Relaxed crystal structures

CaPd2CuAs (P4/nmm), relaxed in r2SCAN+rVV10:
{"group": "P4/nmm", "origin": 2, "cell": {"a": 5.798, "c": 5.227}, "sites": [["Ca", "2a", 0.75, 0.25, 0], ["Pd", "4e", 0, 0, 0.5], ["Cu", "2c", 0.25, 0.25, 0.2042], ["As", "2c", 0.25, 0.25, 0.7682]]}

CaCuSb2 (P4/nmm), relaxed in r2SCAN+rVV10:
{"group": "P4/nmm", "origin": 2, "cell": {"a": 4.329, "c": 10.059}, "sites": [["Ca", "2c", 0.25, 0.25, 0.2547], ["Cu", "2b", 0.75, 0.25, 0.5], ["Sb", "2a", 0.75, 0.25, 0], ["Sb", "2c", 0.25, 0.25, 0.6447]]}

CaCuSb2 (P4/nmm), relaxed in PBEsol:
{"group": "P4/nmm", "origin": 2, "cell": {"a": 4.325, "c": 9.774}, "sites": [["Ca", "2c", 0.25, 0.25, 0.2571], ["Cu", "2b", 0.75, 0.25, 0.5], ["Sb", "2a", 0.75, 0.25, 0], ["Sb", "2c", 0.25, 0.25, 0.6499]]}

SrCaCu2Sb4 (P4mm), relaxed in r2SCAN+rVV10:
{"group": "P4mm", "cell": {"a": 4.363, "c": 10.387}, "sites": [["Sb", "2c", 0.5, 0, 0], ["Sr", "1a", 0, 0, 0.2621], ["Sb", "1b", 0.5, 0.5, 0.385], ["Cu", "2c", 0.5, 0, 0.5217], ["Sb", "1a", 0, 0, 0.6601], ["Ca", "1b", 0.5, 0.5, 0.7544]]}

LiCa2CuSb4 (P-4m2), relaxed in PBEsol:
{"group": "P-4m2", "cell": {"a": 4.331, "c": 9.969}, "sites": [["Sb", "1a", 0, 0, 0], ["Sb", "1b", 0.5, 0.5, 0], ["Cu", "1c", 0.5, 0.5, 0.5], ["Li", "1d", 0, 0, 0.5], ["Ca", "2g", 0, 0.5, 0.2556], ["Sb", "2g", 0, 0.5, 0.651]]}

LiCa2CuSb4 (P-4m2), relaxed in r2SCAN+rVV10:
{"group": "P-4m2", "cell": {"a": 4.33, "c": 10.3}, "sites": [["Sb", "1a", 0, 0, 0], ["Sb", "1b", 0.5, 0.5, 0], ["Cu", "1c", 0.5, 0.5, 0.5], ["Li", "1d", 0, 0, 0.5], ["Ca", "2g", 0, 0.5, 0.2537], ["Sb", "2g", 0, 0.5, 0.6458]]}

LiCa2CuBi4 (P-4m2), relaxed in r2SCAN+rVV10:
{"group": "P-4m2", "cell": {"a": 4.523, "c": 10.14}, "sites": [["Bi", "1a", 0, 0, 0], ["Bi", "1b", 0.5, 0.5, 0], ["Cu", "1c", 0.5, 0.5, 0.5], ["Li", "1d", 0, 0, 0.5], ["Ca", "2g", 0, 0.5, 0.2624], ["Bi", "2g", 0, 0.5, 0.6523]]}

CaCuBi2 (P4/nmm), relaxed in r2SCAN+rVV10:
{"group": "P4/nmm", "origin": 2, "cell": {"a": 4.523, "c": 9.88}, "sites": [["Ca", "2c", 0.25, 0.25, 0.234], ["Cu", "2a", 0.75, 0.25, 0], ["Bi", "2b", 0.75, 0.25, 0.5], ["Bi", "2c", 0.25, 0.25, 0.8477]]}

LiCa2CuSb4 (Pm), relaxed in r2SCAN+rVV10:
{"group": "Pm", "cell": {"a": 4.394, "b": 4.335, "c": 10.211, "beta": 91}, "sites": [["Sb", "1a", 0.026, 0, 0], ["Sb", "1b", 0.464, 0.5, 0.0168], ["Cu", "1b", 0.4993, 0.5, 0.5097], ["Li", "1a", -0.0042, 0, 0.507], ["Ca", "1b", -0.0149, 0.5, 0.2642], ["Ca", "1a", 0.5095, 0, 0.7523], ["Sb", "1b", 0.0058, 0.5, 0.654], ["Sb", "1a", 0.4897, 0, 0.3629]]}

CaCuSbAs (P4/nmm), relaxed in PBEsol:
{"group": "P4/nmm", "origin": 2, "cell": {"a": 4.148, "c": 9.851}, "sites": [["Ca", "2c", 0.25, 0.25, 0.2683], ["Cu", "2b", 0.75, 0.25, 0.5], ["Sb", "2a", 0.75, 0.25, 0], ["As", "2c", 0.25, 0.25, 0.6359]]}

CaCuSbAs (P4/nmm), relaxed in r2SCAN+rVV10:
{"group": "P4/nmm", "origin": 2, "cell": {"a": 4.163, "c": 9.991}, "sites": [["Ca", "2c", 0.25, 0.25, 0.266], ["Cu", "2b", 0.75, 0.25, 0.5], ["Sb", "2a", 0.75, 0.25, 0], ["As", "2c", 0.25, 0.25, 0.6332]]}

Ca2MgCuSb4 (P-4m2), relaxed in PBEsol:
{"group": "P-4m2", "cell": {"a": 4.249, "c": 11}, "sites": [["Sb", "1a", 0, 0, 0], ["Sb", "1b", 0.5, 0.5, 0], ["Cu", "1c", 0.5, 0.5, 0.5], ["Mg", "1d", 0, 0, 0.5], ["Ca", "2g", 0, 0.5, 0.2378], ["Sb", "2g", 0, 0.5, 0.6618]]}

NaCaCu2Sb4 (P4mm), relaxed in PBEsol:
{"group": "P4mm", "cell": {"a": 4.313, "c": 9.904}, "sites": [["Sb", "2c", 0.5, 0, 0], ["Na", "1a", 0, 0, 0.262], ["Sb", "1b", 0.5, 0.5, 0.3641], ["Cu", "2c", 0.5, 0, 0.5088], ["Sb", "1a", 0, 0, 0.6597], ["Ca", "1b", 0.5, 0.5, 0.7437]]}

LiCa2CuSb4 (I-4m2), relaxed in r2SCAN+rVV10:
{"group": "I-4m2", "cell": {"a": 4.334, "c": 20.568}, "sites": [["Cu", "2c", 0, 0.5, 0.25], ["Li", "2d", 0, 0.5, 0.75], ["Sb", "4f", 0, 0.5, 0.0049], ["Ca", "4e", 0, 0, 0.1281], ["Sb", "4e", 0, 0, 0.323]]}
